Relaxed surfaces of Ra3CaO4 (C2/m)

Miller indices refer to the conventional cell with roughly a = 13.1 Å, b = 3.9 Å, c = 6.8 Å, beta = 100.6°. A slab's termination, or an adsorbate's site, needn't be the most stable one. Unless it was free, the lattice is the bulk crystal's, which may come from another functional.

A (31-1) slab (4 Ca, 16 O and 12 Ra atoms), relaxed in r2SCAN with the first 16 atoms held:
32
Lattice="7.8352 0 0 -3.8835 7.7468 0 0 0 24.5336" pbc="T T F"
O 4.128 3.969 10.72
O -3.611 7.59 10.842
Ra 2.066 1.862 10.905
Ra 5.88 2.018 10.868
O -0.161 4.036 10.932
Ca -1.886 5.813 10.887
Ra 2.032 5.813 10.887
O -0.064 7.657 11.053
O -1.787 5.903 13.48
Ra 0 0 13.647
Ca 3.918 0 13.647
O 2.193 1.777 13.602
Ra -0.035 3.951 13.629
Ra 3.987 3.796 13.665
O 1.759 5.97 13.692
O 5.739 1.844 13.813
Ra 3.986 0.178 7.988
Ra 0.047 3.928 8.099
Ra -3.735 7.556 8.113
O 2.345 2.145 8.246
O 2.308 5.68 8.219
O 5.735 2.12 8.257
Ca 4.016 3.912 8.448
O -1.947 5.738 8.465
O 3.979 0.075 16.068
Ca 5.85 1.902 16.086
O 7.559 0.134 16.315
O -0.314 3.668 16.288
O 4.132 3.693 16.276
Ra 1.984 1.885 16.435
Ra 1.883 6.005 16.42
Ra -1.954 5.635 16.546

A (203) slab (12 Ca, 48 O and 36 Ra atoms), relaxed in r2SCAN with the first 34 atoms held:
96
Lattice="7.7575 0 0 -1.9394 21.7422 0 0 0 27.84" pbc="T T F"
Ra 0 12.301 11.933
Ra 3.879 12.301 11.933
Ra 0 8.44 12.518
Ra 3.879 8.44 12.518
O 1.939 10.319 12.459
O 5.818 10.319 12.459
O 1.939 6.223 12.742
O 5.818 6.223 12.742
Ca 0 4.506 12.927
Ca 3.879 4.506 12.927
O 1.939 2.788 13.111
O 5.818 2.788 13.111
Ra 0 0.572 13.335
Ra 3.879 0.572 13.335
O 0 20.435 13.394
O 3.879 20.435 13.394
Ra 1.939 18.452 13.92
Ra 5.818 18.452 13.92
O 0 16.47 14.446
O 3.879 16.47 14.446
Ra 1.939 14.59 14.505
Ra 5.818 14.59 14.505
O 0 12.374 14.729
O 3.879 12.374 14.729
Ca 1.939 10.657 14.913
Ca 5.818 10.657 14.913
O 0 8.939 15.098
O 3.879 8.939 15.098
Ra 1.939 6.723 15.322
Ra 5.818 6.723 15.322
O 0 4.843 15.381
O 3.879 4.843 15.381
Ra 1.939 2.861 15.907
Ra 5.818 2.861 15.907
Ra 5.801 21.286 8.168
Ra 1.948 18.183 8.427
Ra 5.88 17.497 8.452
O -0.232 19.598 8.618
O 4.129 19.554 8.68
O 0.071 15.499 8.938
O 4.026 15.515 8.952
Ra 1.732 10.107 9.206
Ra 5.603 10.064 9.159
Ca 6.061 13.971 9.226
Ca 2.245 14.075 9.191
O -0.449 12.021 9.346
O 3.464 12.093 9.295
O -0.204 8.215 9.755
O 3.685 8.222 9.77
Ra 1.917 6.145 10.068
Ra 5.805 6.148 10.077
Ra 1.988 2.32 10.541
Ra 5.802 2.377 10.5
O 0.059 0.059 10.635
O 0.025 4.234 10.583
O 3.848 4.226 10.581
O 4.122 0.296 10.827
Ca 3.647 20.232 10.902
O 1.935 18.543 10.994
Ca -0.113 19.94 10.952
O 6.077 18.157 11.186
Ra 0.17 16.2 11.428
Ra 3.986 16.298 11.411
O 2.102 14.317 11.511
O 5.895 14.38 11.471
O 7.595 0.846 16.329
O 3.802 0.782 16.369
Ra 3.772 20.606 16.429
Ra -0.17 20.705 16.412
O 1.68 18.748 16.654
O 5.823 18.362 16.846
Ca 4.111 16.673 16.938
Ca 0.113 16.964 16.888
O 5.575 14.866 17.013
O 1.881 15.104 17.205
O 1.914 10.929 17.257
O 5.849 10.936 17.259
Ra -0.048 12.842 17.299
Ra 3.895 12.785 17.34
Ra 0.022 9.018 17.772
Ra 3.892 9.014 17.763
O 2.144 6.947 18.085
O 6.012 6.94 18.07
O 2.388 3.142 18.494
O 6.233 3.069 18.545
Ca 7.452 1.087 18.649
Ca 3.635 1.191 18.614
Ra 0.208 5.055 18.634
Ra 4.093 5.098 18.681
O -0.071 21.405 18.902
O 3.732 21.389 18.888
O 0.232 17.307 19.222
O 3.628 17.35 19.16
Ra 5.81 18.722 19.413
Ra 1.878 19.408 19.388
Ra 1.956 15.618 19.672

A (001) slab (4 Ca, 16 O and 12 Ra atoms), relaxed in r2SCAN with the first 10 atoms held:
32
Lattice="6.7483 0 0 2.2294 7.4303 0 0 0 29.2854" pbc="T T F"
Ra 3.218 3.084 12.899
Ra 4.333 6.799 12.899
O 0.965 1.735 13.533
O 2.08 5.45 13.533
Ra 5.504 0.373 14.643
Ra 6.619 4.088 14.643
O 4.41 2.727 15.753
O 5.524 6.442 15.753
Ra 2.157 1.378 16.386
Ra 3.271 5.093 16.386
Ra 8.755 7.416 8.292
O 6.822 6.266 9.244
O 5.63 2.066 9.266
Ra 4.86 4.613 9.463
Ra 3.273 1.103 9.803
O 3.176 6.846 10.436
O 1.918 3.352 10.75
Ca 7.888 5.535 11.245
Ca 6.688 2.206 11.359
O 5.764 4.331 11.848
O 4.436 0.757 12.13
O 7.688 3.705 17.155
O 6.36 0.131 17.437
Ca 5.435 2.255 17.926
Ca 6.465 6.357 18.041
O 3.457 1.109 18.535
O 4.428 5.046 18.849
Ra 2.102 3.359 19.482
Ra 2.744 7.279 19.822
O 6.494 2.395 20.019
O 7.53 5.626 20.041
Ra 5.598 4.476 20.994

A (11-1) slab (4 Ca, 16 O and 12 Ra atoms), relaxed in r2SCAN with the first 12 atoms held:
32
Lattice="6.7483 0 0 -2.3588 7.4717 0 0 0 29.1777" pbc="T T F"
O 1.095 0.06 12.206
Ra 5.634 1.662 12.927
Ca 4.454 5.398 12.927
O 3.424 3.263 13.649
O 2.386 6.655 13.869
Ra 2.233 0.551 14.606
Ra 1.171 4.434 14.572
O -1.34 5.802 15.309
O -0.02 1.722 15.529
Ra 4.519 3.323 16.25
Ca 3.34 7.059 16.25
O 2.309 4.925 16.972
Ra 1.599 4.475 7.882
O -0.272 5.626 8.992
O 0.617 2.597 9.054
Ra -2.324 7.448 9.46
Ca 5.508 3.71 9.924
O 3.221 4.885 9.977
O 4.592 1.472 10.472
Ra 2.329 2.618 11.16
Ra 1.03 6.365 11.194
O -0.463 4.24 12.043
O 3.868 0.745 17.135
Ra 1.075 2.367 18.018
Ra 0.016 6.092 17.983
O 5.561 3.513 18.706
O 0.183 0.1 19.201
Ca 4.644 1.275 19.254
Ra 3.37 5.009 19.717
O 2.787 2.388 20.123
O 1.317 6.831 20.185
Ra 1.805 0.51 21.295
